Relaxed structures from a DFT study of a Ga vacancy near the interface of pseudomorphic Al0.5Ga0.5N on GaN(0001)

They can include metastable forms and reference structures, such as a clean host or a free molecule. Learned potentials proposed many of the starting structures, and made any amorphous part.

A periodic cell (Al40Ga119N160, net moment 1 μB), relaxed in r2SCAN:
319
Lattice="12.7344 0 0 0 11.0283 0 0 0 25.6158" pbc="T T T"
N -0.001 1.841 0.732
N 3.18 1.839 0.687
N 6.368 1.841 0.732
N 9.547 1.84 0.686
N 1.588 4.596 0.684
N 4.776 4.598 0.731
N 7.956 4.596 0.686
N 11.142 4.598 0.731
N 3.184 7.355 0.718
N 6.364 7.353 0.685
N 9.55 7.356 0.733
N 12.73 7.353 0.683
N 1.591 10.113 0.73
N 4.772 10.111 0.685
N 7.959 10.113 0.733
N 11.138 10.111 0.687
Ga 4.768 0.918 1.342
Ga 11.135 0.918 1.342
Ga 3.176 3.675 1.341
Ga 9.544 3.675 1.343
Ga 1.586 6.433 1.335
Ga 4.776 6.44 1.349
Ga 7.952 6.432 1.342
Ga 3.187 9.193 1.348
Ga 6.359 9.189 1.341
Ga 12.727 9.189 1.34
Ga 1.595 0.924 1.353
Ga 7.963 0.924 1.355
Ga 0.003 3.681 1.353
Ga 6.371 3.681 1.354
Ga 11.146 6.438 1.353
Ga 9.554 9.195 1.355
N 1.592 0.921 3.307
N 4.772 0.919 3.3
N 7.959 0.921 3.308
N 11.139 0.919 3.3
N 0 3.678 3.307
N 3.18 3.676 3.299
N 6.367 3.679 3.308
N 9.547 3.676 3.3
N 1.589 6.434 3.296
N 4.775 6.436 3.304
N 7.955 6.433 3.3
N 11.143 6.435 3.307
N 3.184 9.192 3.304
N 6.363 9.19 3.299
N 9.551 9.192 3.308
N 12.731 9.19 3.299
Ga 3.183 1.84 3.938
Ga 6.364 1.839 3.936
Ga 9.55 1.84 3.939
Ga 12.732 1.839 3.935
Ga 1.591 4.598 3.937
Ga 4.772 4.596 3.934
Ga 7.958 4.597 3.939
Ga 11.14 4.596 3.935
Ga 0 7.354 3.937
Ga 3.181 7.353 3.933
Ga 6.365 7.354 3.938
Ga 9.548 7.353 3.936
Ga 1.59 10.109 3.933
Ga 4.774 10.11 3.937
Ga 7.956 10.11 3.936
Ga 11.142 10.111 3.939
N 3.182 1.838 5.894
N 6.365 1.838 5.893
N 9.55 1.838 5.895
N 12.732 1.838 5.892
N 1.591 4.596 5.894
N 4.773 4.595 5.892
N 7.958 4.595 5.895
N 11.141 4.595 5.893
N -0.001 7.352 5.893
N 3.182 7.352 5.891
N 6.366 7.352 5.894
N 9.549 7.352 5.893
N 1.59 10.109 5.891
N 4.774 10.109 5.893
N 7.957 10.109 5.893
N 11.142 10.11 5.894
Ga 1.59 0.918 6.526
Ga 4.774 0.919 6.526
Ga 7.957 0.919 6.527
Ga 11.141 0.919 6.527
Ga 3.182 3.676 6.527
Ga 6.365 3.676 6.527
Ga 9.55 3.676 6.527
Ga 12.732 3.676 6.527
Ga 1.591 6.433 6.527
Ga 4.773 6.433 6.527
Ga 7.957 6.434 6.527
Ga 11.141 6.433 6.527
Ga -0.001 9.19 6.527
Ga 3.181 9.19 6.526
Ga 6.365 9.19 6.527
Ga 9.549 9.19 6.527
N 1.589 0.918 8.484
N 4.774 0.918 8.482
N 7.957 0.918 8.485
N 11.141 0.918 8.483
N 3.182 3.675 8.482
N 6.365 3.675 8.485
N 9.55 3.675 8.482
N 12.732 3.675 8.485
N 1.59 6.432 8.482
N 4.773 6.432 8.485
N 7.957 6.432 8.483
N 11.141 6.432 8.485
N 3.181 9.189 8.484
N 6.365 9.189 8.483
N 9.549 9.189 8.484
N 12.733 9.189 8.482
Ga 3.183 1.837 9.115
Ga 6.364 1.836 9.118
Ga 9.55 1.838 9.117
Ga 12.732 1.836 9.119
Ga 1.591 4.595 9.116
Ga 4.773 4.593 9.118
Ga 7.959 4.594 9.115
Ga 11.14 4.593 9.118
Ga 0 7.352 9.116
Ga 3.181 7.35 9.118
Ga 6.367 7.352 9.116
Ga 9.549 7.351 9.118
Ga 1.589 10.107 9.118
Ga 4.774 10.109 9.115
Ga 7.957 10.108 9.118
Ga 11.142 10.109 9.116
N 3.184 1.836 11.07
N 6.363 1.833 11.076
N 9.552 1.838 11.072
N 12.731 1.834 11.077
N 1.592 4.594 11.071
N 4.772 4.591 11.078
N 7.96 4.594 11.07
N 11.139 4.592 11.076
N 3.18 7.349 11.077
N 9.548 7.35 11.076
N 0.001 7.351 11.071
N 6.368 7.351 11.072
N 1.588 10.106 11.076
N 4.775 10.108 11.07
N 7.956 10.107 11.076
N 11.143 10.109 11.07
Ga 1.591 0.917 11.705
Ga 4.771 0.915 11.715
Ga 7.959 0.918 11.705
Ga 11.139 0.916 11.715
Ga -0.001 3.674 11.704
Ga 3.179 3.67 11.712
Ga 6.369 3.674 11.702
Ga 9.548 3.673 11.715
Ga 1.588 6.43 11.714
Ga 4.775 6.432 11.703
Ga 7.957 6.429 11.712
Ga 11.143 6.432 11.703
Ga 3.183 9.189 11.704
Ga 6.364 9.189 11.712
Ga 9.551 9.19 11.704
Ga 12.73 9.188 11.714
N 1.622 0.934 13.657
N 4.743 0.897 13.681
N 7.99 0.936 13.658
N 11.11 0.9 13.681
N 0.03 3.691 13.657
N 3.15 3.651 13.677
N 6.401 3.69 13.655
N 9.519 3.657 13.682
N 1.56 6.412 13.682
N 4.806 6.448 13.659
N 7.93 6.412 13.678
N 11.173 6.449 13.656
N 3.213 9.204 13.658
N 6.336 9.172 13.676
N 9.581 9.207 13.657
N 12.701 9.171 13.678
Ga 0.001 1.836 14.277
Al 3.182 1.831 14.266
Ga 6.367 1.834 14.276
Al 9.55 1.837 14.264
Al 1.591 4.59 14.26
Ga 4.775 4.585 14.262
Al 7.959 4.593 14.262
Ga 11.144 4.595 14.276
Ga 3.182 7.352 14.274
Al 6.372 7.353 14.251
Ga 9.553 7.352 14.274
Al 12.733 7.352 14.26
Ga 1.591 10.106 14.277
Al 4.774 10.105 14.264
Ga 7.959 10.109 14.275
Al 11.142 10.108 14.263
N 6.34 7.337 16.143
N 3.15 1.81 16.162
N 9.517 1.82 16.159
N 0.029 1.852 16.234
N 6.395 1.851 16.234
N 1.561 4.569 16.152
N 4.803 4.599 16.218
N 7.924 4.577 16.16
N 11.173 4.613 16.236
N 12.7 7.335 16.151
N 3.214 7.361 16.245
N 9.581 7.37 16.233
N 1.617 10.119 16.23
N 4.743 10.082 16.156
N 7.988 10.126 16.235
N 11.107 10.091 16.158
Al 4.783 6.429 16.748
Al 1.594 0.911 16.806
Ga 4.766 0.903 16.811
Al 7.963 0.922 16.799
Ga 11.133 0.914 16.804
Al 0.006 3.676 16.8
Ga 3.173 3.664 16.799
Al 6.37 3.675 16.796
Ga 9.543 3.673 16.805
Ga 1.59 6.43 16.797
Ga 7.952 6.431 16.799
Al 11.149 6.438 16.798
Al 3.184 9.181 16.826
Ga 6.356 9.185 16.803
Al 9.554 9.194 16.799
Ga 12.725 9.185 16.805
N 5.035 6.32 18.617
N 1.612 0.945 18.699
N 7.997 0.943 18.694
N 0.023 3.683 18.696
N 6.407 3.691 18.693
N 1.356 6.298 18.703
N 11.16 6.457 18.694
N 9.583 9.216 18.695
N 3.215 9.362 18.672
N 4.756 0.908 18.77
N 11.102 0.903 18.764
N 3.15 3.643 18.764
N 9.516 3.661 18.765
N 7.938 6.419 18.763
N 6.342 9.179 18.766
N 12.688 9.181 18.765
Al 3.176 1.816 19.335
Ga 6.38 1.838 19.339
Al 9.545 1.841 19.335
Ga 12.733 1.833 19.34
Al 7.954 4.597 19.334
Ga 11.148 4.604 19.335
Ga 9.558 7.367 19.339
Ga 1.598 10.098 19.344
Al 4.774 10.102 19.35
Ga 7.97 10.123 19.338
Al 11.132 10.114 19.336
Al 1.587 4.549 19.353
Ga 4.77 4.553 19.357
Al 6.407 7.385 19.358
Al 12.696 7.378 19.35
N 3.146 1.818 21.23
N 9.513 1.822 21.228
N 1.553 4.564 21.235
N 7.922 4.579 21.227
N 6.338 7.34 21.234
N 12.686 7.341 21.233
N 4.749 10.1 21.239
N 11.102 10.093 21.229
N 0.024 1.859 21.301
N 6.402 1.86 21.3
N 4.806 4.604 21.302
N 11.171 4.618 21.298
N 9.579 7.375 21.3
N 1.609 10.139 21.305
N 7.99 10.132 21.3
N 3.208 7.372 21.472
Ga 1.567 6.425 21.844
Al 3.183 9.219 21.85
Al 1.59 0.927 21.87
Ga 4.768 0.921 21.871
Al 7.964 0.925 21.872
Ga 11.129 0.916 21.871
Ga 3.171 3.667 21.878
Al 6.376 3.677 21.873
Ga 9.54 3.674 21.868
Al 12.731 3.678 21.873
Al 4.796 6.426 21.859
Ga 7.954 6.429 21.874
Al 11.141 6.438 21.873
Ga 6.357 9.194 21.878
Al 9.553 9.198 21.872
Ga 12.722 9.193 21.874
N 1.624 0.946 23.766
N 4.741 0.906 23.83
N 7.994 0.943 23.766
N 11.105 0.902 23.829
N 0.031 3.699 23.766
N 3.147 3.658 23.831
N 6.403 3.699 23.766
N 9.514 3.659 23.827
N 1.548 6.412 23.822
N 7.924 6.416 23.829
N 4.817 6.451 23.762
N 11.174 6.456 23.766
N 3.217 9.225 23.762
N 6.333 9.174 23.833
N 9.584 9.214 23.766
N 12.696 9.174 23.831
Ga 0.002 1.843 24.397
Al 3.178 1.838 24.406
Ga 6.372 1.843 24.398
Al 9.546 1.839 24.404
Al 1.585 4.596 24.401
Ga 4.779 4.598 24.397
Al 7.955 4.596 24.405
Ga 11.144 4.601 24.397
Ga 3.185 7.36 24.373
Al 6.365 7.354 24.404
Ga 9.554 7.359 24.398
Al 12.728 7.353 24.401
Ga 1.593 10.117 24.393
Al 4.771 10.113 24.402
Ga 7.964 10.116 24.398
Al 11.137 10.111 24.405

A periodic cell (Al40Ga119N160, charge +4, net moment 1 μB), relaxed in r2SCAN:
319
Lattice="12.7344 0 0 0 11.0283 0 0 0 25.6158" pbc="T T T"
N 0.015 1.846 0.727
N 3.191 1.846 0.681
N 6.378 1.846 0.73
N 9.562 1.843 0.685
N 1.601 4.612 0.657
N 4.786 4.609 0.713
N 7.968 4.599 0.684
N 11.156 4.602 0.728
N 0.02 7.352 0.658
N 3.195 7.359 0.705
N 6.372 7.354 0.67
N 9.567 7.36 0.73
N 1.611 10.113 0.712
N 4.779 10.112 0.669
N 7.973 10.117 0.732
N 11.156 10.114 0.683
Ga 4.779 0.92 1.34
Ga 11.15 0.922 1.346
Ga 0.021 3.689 1.35
Ga 3.187 3.685 1.333
Ga 9.556 3.678 1.347
Ga 1.601 6.438 1.341
Ga 7.963 6.436 1.341
Ga 0.011 9.189 1.334
Ga 6.371 9.192 1.336
Ga 1.61 0.925 1.353
Ga 7.975 0.929 1.358
Ga 6.381 3.687 1.353
Ga 4.791 6.444 1.352
Ga 11.165 6.443 1.351
Ga 3.202 9.197 1.352
Ga 9.569 9.2 1.359
N 1.599 0.921 3.303
N 4.777 0.92 3.295
N 7.965 0.925 3.308
N 11.147 0.922 3.3
N 0.01 3.683 3.301
N 3.185 3.681 3.29
N 6.371 3.683 3.304
N 9.555 3.68 3.301
N 1.596 6.437 3.294
N 4.78 6.439 3.301
N 7.961 6.438 3.296
N 11.153 6.439 3.302
N 0.006 9.191 3.291
N 3.19 9.193 3.301
N 6.369 9.193 3.293
N 9.559 9.196 3.308
Ga 0.003 1.843 3.938
Ga 3.187 1.844 3.938
Ga 6.367 1.842 3.938
Ga 9.554 1.843 3.944
Ga 1.596 4.601 3.943
Ga 4.775 4.599 3.938
Ga 7.961 4.6 3.941
Ga 11.146 4.599 3.938
Ga 0.005 7.357 3.943
Ga 3.185 7.356 3.941
Ga 6.369 7.357 3.941
Ga 9.553 7.355 3.938
Ga 1.594 10.111 3.938
Ga 4.778 10.113 3.941
Ga 7.959 10.113 3.938
Ga 11.148 10.113 3.941
N 0.002 1.84 5.893
N 3.185 1.841 5.893
N 6.367 1.839 5.892
N 9.552 1.839 5.897
N 1.594 4.598 5.897
N 4.775 4.596 5.894
N 7.96 4.596 5.894
N 11.145 4.597 5.894
N 0.003 7.353 5.897
N 3.184 7.352 5.896
N 6.367 7.353 5.894
N 9.552 7.352 5.893
N 1.593 10.109 5.894
N 4.776 10.11 5.894
N 7.959 10.11 5.892
N 11.146 10.11 5.895
Ga 1.596 0.92 6.531
Ga 4.779 0.92 6.532
Ga 7.961 0.919 6.533
Ga 11.147 0.92 6.532
Ga 0.004 3.677 6.534
Ga 3.187 3.676 6.535
Ga 6.37 3.676 6.532
Ga 9.554 3.677 6.532
Ga 1.595 6.434 6.537
Ga 4.778 6.434 6.535
Ga 7.962 6.434 6.531
Ga 11.146 6.434 6.534
Ga 0.004 9.19 6.535
Ga 3.187 9.19 6.535
Ga 6.371 9.191 6.532
Ga 9.553 9.191 6.531
N 1.589 0.917 8.488
N 4.771 0.918 8.487
N 7.953 0.918 8.489
N 11.139 0.918 8.486
N 3.178 3.674 8.492
N 6.362 3.674 8.489
N 9.545 3.676 8.486
N 12.732 3.674 8.494
N 1.587 6.431 8.497
N 4.77 6.432 8.494
N 7.954 6.431 8.486
N 11.139 6.433 8.493
N 3.18 9.187 8.494
N 6.364 9.189 8.485
N 9.545 9.189 8.489
N 12.73 9.187 8.491
Ga 3.18 1.834 9.122
Ga 6.36 1.837 9.124
Ga 9.544 1.837 9.118
Ga 12.728 1.833 9.12
Ga 1.588 4.592 9.125
Ga 4.77 4.591 9.12
Ga 7.952 4.595 9.12
Ga 11.133 4.592 9.119
Ga 3.176 7.349 9.126
Ga 6.364 7.354 9.118
Ga 9.54 7.351 9.12
Ga 12.729 7.351 9.124
Ga 1.585 10.108 9.119
Ga 4.774 10.109 9.119
Ga 7.95 10.108 9.123
Ga 11.135 10.109 9.117
N 3.179 1.83 11.085
N 6.354 1.834 11.087
N 9.542 1.836 11.076
N 12.725 1.827 11.084
N 1.586 4.59 11.098
N 4.766 4.588 11.083
N 7.948 4.595 11.081
N 11.129 4.588 11.082
N 3.17 7.345 11.102
N 9.533 7.347 11.083
N 12.727 7.349 11.097
N 6.361 7.353 11.078
N 1.582 10.105 11.082
N 4.773 10.106 11.079
N 7.945 10.104 11.086
N 11.134 10.106 11.078
Ga 1.586 0.913 11.706
Ga 4.77 0.91 11.72
Ga 7.95 0.917 11.703
Ga 11.128 0.915 11.709
Ga 3.184 3.664 11.71
Ga 6.359 3.672 11.709
Ga 9.534 3.67 11.71
Ga 12.717 3.663 11.694
Ga 1.578 6.425 11.71
Ga 4.779 6.425 11.692
Ga 7.943 6.429 11.717
Ga 11.121 6.426 11.693
Ga 3.18 9.197 11.691
Ga 6.357 9.184 11.722
Ga 9.54 9.188 11.701
Ga 12.724 9.196 11.706
N 1.616 0.92 13.676
N 4.739 0.886 13.7
N 7.975 0.936 13.664
N 11.096 0.898 13.686
N 3.155 3.642 13.696
N 0.009 3.673 13.661
N 6.378 3.693 13.676
N 9.501 3.656 13.685
N 4.804 6.442 13.66
N 7.904 6.412 13.697
N 11.143 6.441 13.659
N 3.209 9.212 13.659
N 6.322 9.163 13.705
N 9.568 9.204 13.663
N 12.694 9.18 13.691
N 1.542 6.404 13.754
Al 1.578 4.535 14.207
Ga 3.214 7.37 14.2
Al 12.675 7.368 14.205
Al 11.121 10.112 14.249
Al 3.182 1.817 14.26
Ga 6.358 1.836 14.275
Al 9.534 1.837 14.253
Ga 12.722 1.815 14.265
Ga 4.769 4.599 14.283
Al 7.942 4.591 14.261
Ga 11.12 4.583 14.259
Al 6.352 7.348 14.278
Ga 9.521 7.352 14.265
Ga 1.594 10.098 14.279
Al 4.768 10.101 14.278
Ga 7.947 10.111 14.268
N 0.031 1.83 16.241
N 3.144 1.802 16.166
N 9.505 1.82 16.155
N 6.375 1.861 16.247
N 1.544 4.538 16.156
N 7.904 4.574 16.165
N 11.159 4.601 16.233
N 6.283 7.325 16.2
N 12.659 7.335 16.154
N 3.183 7.352 16.214
N 9.552 7.364 16.238
N 4.713 10.056 16.2
N 7.977 10.131 16.237
N 11.099 10.085 16.155
N 4.775 4.646 16.283
Ga 1.561 6.415 16.312
N 1.64 10.083 16.279
Al 1.599 0.893 16.795
Ga 4.766 0.894 16.795
Al 7.949 0.929 16.792
Ga 11.114 0.914 16.776
Ga 3.182 3.644 16.776
Al 12.706 3.65 16.772
Al 6.349 3.688 16.802
Ga 9.518 3.667 16.792
Ga 7.918 6.422 16.791
Al 11.103 6.415 16.771
Al 4.716 6.468 16.84
Al 3.189 9.123 16.837
Ga 6.365 9.189 16.806
Al 9.538 9.192 16.785
Ga 12.71 9.2 16.771
N 1.654 0.862 18.701
N 11.089 0.914 18.745
N 7.985 0.968 18.689
N 3.165 3.607 18.744
N 0.012 3.664 18.675
N 6.343 3.746 18.702
N 11.139 6.435 18.674
N 9.59 9.211 18.688
N 12.688 9.197 18.74
N 4.749 0.843 18.758
N 9.497 3.675 18.757
N 7.86 6.42 18.757
N 4.613 6.675 18.834
N 3.321 8.934 18.831
N 6.384 9.194 18.766
Al 3.216 1.753 19.336
Ga 12.726 1.754 19.333
Ga 6.364 1.856 19.336
Al 9.53 1.86 19.332
Al 7.927 4.603 19.338
Ga 11.12 4.581 19.346
Ga 9.467 7.367 19.333
Ga 7.986 10.15 19.341
Al 11.1 10.155 19.328
Al 1.584 4.177 19.432
Ga 4.727 4.637 19.364
N 3.33 7.433 19.39
Al 6.36 7.421 19.37
Al 12.364 7.546 19.429
Ga 1.62 10.026 19.362
Al 4.848 10.073 19.37
N 3.324 7.432 20.966
N 3.162 1.826 21.215
N 9.529 1.829 21.219
N 1.569 4.583 21.196
N 7.933 4.588 21.223
N 12.715 7.337 21.194
N 6.381 7.361 21.234
N 4.79 10.118 21.233
N 11.129 10.095 21.211
N 0.05 1.863 21.279
N 6.411 1.875 21.288
N 4.811 4.629 21.289
N 11.181 4.615 21.288
N 9.607 7.377 21.28
N 1.643 10.126 21.286
N 8.019 10.146 21.294
Ga 1.634 6.456 21.753
Al 4.843 6.453 21.811
Al 3.237 9.238 21.81
Al 1.613 0.931 21.872
Ga 4.796 0.935 21.883
Al 7.978 0.937 21.874
Ga 11.135 0.926 21.878
Ga 3.216 3.664 21.895
Al 6.391 3.689 21.872
Ga 9.539 3.673 21.878
Al 12.72 3.677 21.887
Ga 7.977 6.431 21.885
Al 11.142 6.418 21.888
Ga 0.007 9.224 21.893
Ga 6.403 9.21 21.894
Al 9.572 9.205 21.875
N 1.597 6.435 23.714
N 4.812 6.478 23.699
N 3.24 9.199 23.698
N 1.643 0.943 23.752
N 4.752 0.909 23.823
N 11.123 0.908 23.82
N 8.007 0.953 23.761
N 0.051 3.706 23.754
N 3.162 3.664 23.817
N 6.412 3.711 23.756
N 9.529 3.666 23.823
N 7.942 6.422 23.825
N 11.197 6.46 23.756
N 6.355 9.184 23.828
N 9.605 9.219 23.759
N 12.716 9.178 23.816
Ga 0.021 1.844 24.403
Al 3.193 1.84 24.41
Al 9.559 1.845 24.41
Ga 6.386 1.853 24.403
Al 1.605 4.611 24.379
Ga 4.795 4.618 24.385
Al 7.968 4.601 24.41
Ga 11.157 4.603 24.406
Al 0.022 7.355 24.38
Ga 3.207 7.365 24.381
Al 6.376 7.362 24.392
Ga 9.57 7.367 24.406
Ga 1.623 10.113 24.385
Al 4.788 10.112 24.392
Ga 7.984 10.127 24.405
Al 11.151 10.117 24.411

A periodic cell (Al40Ga119N160, charge +2, net moment 1 μB), relaxed in r2SCAN:
319
Lattice="12.7344 0 0 0 11.0283 0 0 0 25.6158" pbc="T T T"
N 1.602 4.613 0.65
N 0.016 1.849 0.718
N 3.192 1.849 0.674
N 6.379 1.848 0.727
N 9.562 1.845 0.681
N 4.787 4.611 0.707
N 7.969 4.601 0.68
N 11.158 4.604 0.718
N 0.021 7.354 0.651
N 3.197 7.361 0.701
N 6.374 7.357 0.667
N 9.569 7.361 0.723
N 1.611 10.115 0.705
N 4.78 10.115 0.667
N 7.975 10.119 0.73
N 11.158 10.115 0.676
Ga 1.609 0.928 1.349
Ga 4.779 0.923 1.34
Ga 11.15 0.924 1.343
Ga 0.021 3.691 1.346
Ga 3.187 3.687 1.332
Ga 9.557 3.681 1.344
Ga 1.601 6.439 1.338
Ga 7.965 6.438 1.34
Ga 11.166 6.444 1.348
Ga 0.012 9.19 1.332
Ga 6.371 9.194 1.337
Ga 7.976 0.932 1.36
Ga 6.38 3.69 1.353
Ga 4.791 6.446 1.351
Ga 3.201 9.2 1.351
Ga 9.571 9.201 1.357
N 1.6 0.922 3.298
N 4.778 0.922 3.293
N 7.966 0.926 3.307
N 11.148 0.923 3.296
N 0.011 3.683 3.297
N 3.186 3.682 3.287
N 6.372 3.684 3.302
N 9.556 3.681 3.297
N 1.598 6.437 3.289
N 4.781 6.44 3.299
N 7.963 6.438 3.294
N 11.154 6.44 3.298
N 0.007 9.191 3.287
N 3.191 9.194 3.298
N 6.37 9.194 3.292
N 9.56 9.196 3.305
Ga 0.006 1.843 3.934
Ga 3.189 1.844 3.935
Ga 6.37 1.843 3.936
Ga 9.558 1.843 3.941
Ga 1.599 4.601 3.938
Ga 4.778 4.6 3.935
Ga 7.964 4.601 3.939
Ga 11.149 4.6 3.934
Ga 0.008 7.357 3.938
Ga 3.188 7.356 3.937
Ga 6.373 7.358 3.938
Ga 9.557 7.355 3.935
Ga 1.597 10.112 3.934
Ga 4.782 10.114 3.939
Ga 7.963 10.113 3.936
Ga 11.152 10.113 3.938
N 0.001 1.839 5.892
N 3.184 1.84 5.893
N 6.366 1.839 5.894
N 9.551 1.839 5.897
N 1.593 4.597 5.894
N 4.774 4.597 5.893
N 7.958 4.597 5.895
N 11.143 4.596 5.892
N 0.001 7.353 5.894
N 3.183 7.353 5.894
N 6.366 7.354 5.894
N 9.551 7.352 5.893
N 1.592 10.11 5.892
N 4.775 10.111 5.895
N 7.958 10.11 5.894
N 11.144 10.11 5.894
Ga 1.592 0.92 6.527
Ga 4.774 0.92 6.529
Ga 7.957 0.919 6.528
Ga 11.143 0.92 6.527
Ga -0.001 3.676 6.528
Ga 3.183 3.676 6.529
Ga 6.365 3.677 6.528
Ga 9.55 3.678 6.527
Ga 1.591 6.434 6.53
Ga 4.774 6.434 6.529
Ga 7.958 6.434 6.528
Ga 11.142 6.434 6.528
Ga 0.001 9.191 6.528
Ga 3.183 9.191 6.529
Ga 6.366 9.191 6.529
Ga 9.55 9.191 6.527
N 1.587 0.916 8.491
N 4.769 0.916 8.49
N 7.95 0.917 8.491
N 11.137 0.916 8.488
N 3.177 3.672 8.491
N 6.359 3.674 8.491
N 9.543 3.675 8.488
N 12.728 3.673 8.491
N 1.585 6.43 8.491
N 4.768 6.431 8.492
N 7.95 6.431 8.488
N 11.135 6.431 8.491
N 3.178 9.187 8.492
N 6.36 9.188 8.489
N 9.543 9.188 8.491
N 12.729 9.188 8.489
Ga 3.179 1.835 9.121
Ga 6.358 1.836 9.121
Ga 9.544 1.836 9.114
Ga 12.728 1.833 9.118
Ga 1.586 4.591 9.118
Ga 4.767 4.592 9.12
Ga 7.951 4.594 9.118
Ga 11.134 4.591 9.117
Ga 3.175 7.349 9.12
Ga 9.54 7.349 9.118
Ga 6.36 7.351 9.118
Ga 12.727 7.35 9.117
Ga 1.585 10.105 9.119
Ga 4.77 10.107 9.119
Ga 7.949 10.106 9.12
Ga 11.137 10.107 9.115
N 3.175 1.832 11.089
N 6.35 1.833 11.09
N 9.54 1.833 11.077
N 12.723 1.827 11.086
N 1.583 4.587 11.086
N 4.759 4.59 11.089
N 7.944 4.592 11.083
N 11.127 4.587 11.085
N 3.167 7.344 11.091
N 6.353 7.35 11.084
N 9.531 7.344 11.086
N 12.722 7.348 11.084
N 1.58 10.1 11.088
N 4.766 10.103 11.085
N 7.941 10.102 11.088
N 11.134 10.103 11.08
Ga 1.583 0.91 11.707
Ga 4.763 0.908 11.722
Ga 7.946 0.915 11.702
Ga 11.127 0.912 11.709
Ga 3.173 3.668 11.717
Ga 6.352 3.672 11.709
Ga 9.532 3.669 11.709
Ga 12.721 3.666 11.699
Ga 1.574 6.424 11.707
Ga 4.764 6.429 11.705
Ga 7.938 6.428 11.718
Ga 11.125 6.427 11.698
Ga 3.175 9.185 11.705
Ga 6.351 9.183 11.723
Ga 9.538 9.186 11.7
Ga 12.722 9.185 11.713
N 1.613 0.917 13.677
N 4.73 0.883 13.704
N 7.971 0.934 13.665
N 11.095 0.893 13.686
N 3.141 3.649 13.706
N 0.013 3.678 13.668
N 6.371 3.692 13.678
N 9.496 3.653 13.686
N 1.536 6.4 13.698
N 4.782 6.448 13.677
N 7.897 6.412 13.699
N 11.149 6.442 13.666
N 3.202 9.191 13.677
N 6.317 9.163 13.708
N 9.565 9.202 13.663
N 12.694 9.165 13.7
Al 1.571 4.575 14.243
Al 12.706 7.343 14.241
Al 3.173 1.823 14.263
Ga 6.351 1.834 14.276
Al 9.533 1.833 14.254
Ga 12.721 1.818 14.267
Ga 4.759 4.602 14.289
Al 7.937 4.59 14.262
Ga 11.12 4.582 14.26
Ga 3.158 7.339 14.257
Al 6.338 7.346 14.282
Ga 9.523 7.349 14.265
Ga 1.591 10.091 14.285
Al 4.757 10.093 14.283
Ga 7.944 10.108 14.269
Al 11.125 10.103 14.252
N 0.026 1.823 16.239
N 3.14 1.804 16.168
N 9.503 1.815 16.156
N 6.372 1.86 16.249
N 1.532 4.547 16.169
N 7.899 4.573 16.166
N 11.15 4.595 16.231
N 6.276 7.326 16.203
N 12.662 7.322 16.167
N 9.544 7.363 16.235
N 4.709 10.055 16.205
N 7.975 10.129 16.237
N 11.097 10.08 16.156
N 4.772 4.647 16.287
N 3.144 7.332 16.256
N 1.638 10.083 16.282
Ga 1.526 6.395 16.718
Al 1.595 0.891 16.798
Ga 4.757 0.897 16.8
Al 7.947 0.927 16.793
Ga 11.115 0.905 16.786
Al 12.701 3.643 16.775
Ga 3.167 3.651 16.78
Al 6.343 3.69 16.803
Ga 9.514 3.664 16.792
Ga 7.914 6.423 16.796
Al 11.097 6.413 16.773
Al 4.704 6.471 16.846
Al 3.184 9.114 16.844
Ga 6.361 9.19 16.81
Al 9.538 9.189 16.787
Ga 12.709 9.186 16.775
N 1.653 0.864 18.7
N 7.983 0.968 18.689
N 0 3.648 18.674
N 3.142 3.639 18.746
N 6.342 3.75 18.703
N 11.125 6.432 18.672
N 9.591 9.21 18.686
N 12.704 9.163 18.741
N 4.737 0.864 18.763
N 11.097 0.894 18.751
N 9.489 3.666 18.755
N 7.869 6.424 18.76
N 4.633 6.686 18.841
N 3.337 8.95 18.838
N 6.385 9.203 18.769
Ga 0.001 1.775 19.332
Al 3.192 1.79 19.335
Al 9.537 1.849 19.33
Ga 6.361 1.861 19.334
Al 1.557 4.393 19.333
Al 7.928 4.606 19.336
Ga 11.118 4.578 19.331
Ga 9.502 7.365 19.332
Al 12.547 7.415 19.33
Ga 7.995 10.149 19.34
Al 11.124 10.118 19.327
Ga 4.718 4.643 19.359
Al 6.373 7.427 19.372
N 3.36 7.455 19.401
Ga 1.617 10.028 19.355
Al 4.849 10.091 19.37
N 3.342 7.445 20.97
N 3.162 1.83 21.215
N 9.532 1.829 21.217
N 1.569 4.593 21.168
N 7.934 4.59 21.221
N 12.727 7.333 21.166
N 6.389 7.366 21.235
N 4.796 10.127 21.234
N 11.132 10.094 21.211
N 0.05 1.861 21.279
N 6.414 1.879 21.286
N 4.812 4.633 21.286
N 11.182 4.616 21.277
N 9.608 7.38 21.281
N 1.646 10.127 21.283
N 8.024 10.15 21.293
Ga 1.633 6.455 21.747
Al 4.849 6.457 21.808
Al 3.241 9.244 21.808
Al 1.613 0.932 21.865
Ga 4.794 0.945 21.88
Al 7.981 0.941 21.872
Ga 11.142 0.923 21.871
Al 0.001 3.683 21.86
Ga 3.197 3.675 21.869
Al 6.39 3.694 21.868
Ga 9.546 3.676 21.87
Ga 7.986 6.435 21.881
Al 11.157 6.428 21.861
Ga 0.009 9.204 21.867
Ga 6.406 9.215 21.893
Al 9.578 9.205 21.871
N 1.645 0.945 23.747
N 0.056 3.71 23.738
N 1.602 6.439 23.712
N 4.816 6.481 23.696
N 11.204 6.463 23.739
N 3.244 9.204 23.695
N 4.755 0.913 23.821
N 11.125 0.909 23.816
N 8.009 0.956 23.758
N 3.161 3.668 23.802
N 6.414 3.713 23.752
N 9.532 3.667 23.817
N 7.945 6.424 23.823
N 6.358 9.187 23.827
N 9.607 9.221 23.755
N 12.719 9.177 23.802
Ga 0.023 1.85 24.394
Al 3.193 1.846 24.403
Al 9.563 1.847 24.407
Ga 6.387 1.856 24.403
Al 1.607 4.614 24.373
Ga 4.793 4.62 24.38
Al 7.971 4.603 24.407
Ga 11.163 4.607 24.394
Al 0.025 7.357 24.373
Ga 3.21 7.368 24.379
Al 6.38 7.364 24.392
Ga 9.578 7.367 24.4
Ga 1.622 10.114 24.378
Al 4.79 10.116 24.392
Ga 7.988 10.129 24.406
Al 11.156 10.117 24.404
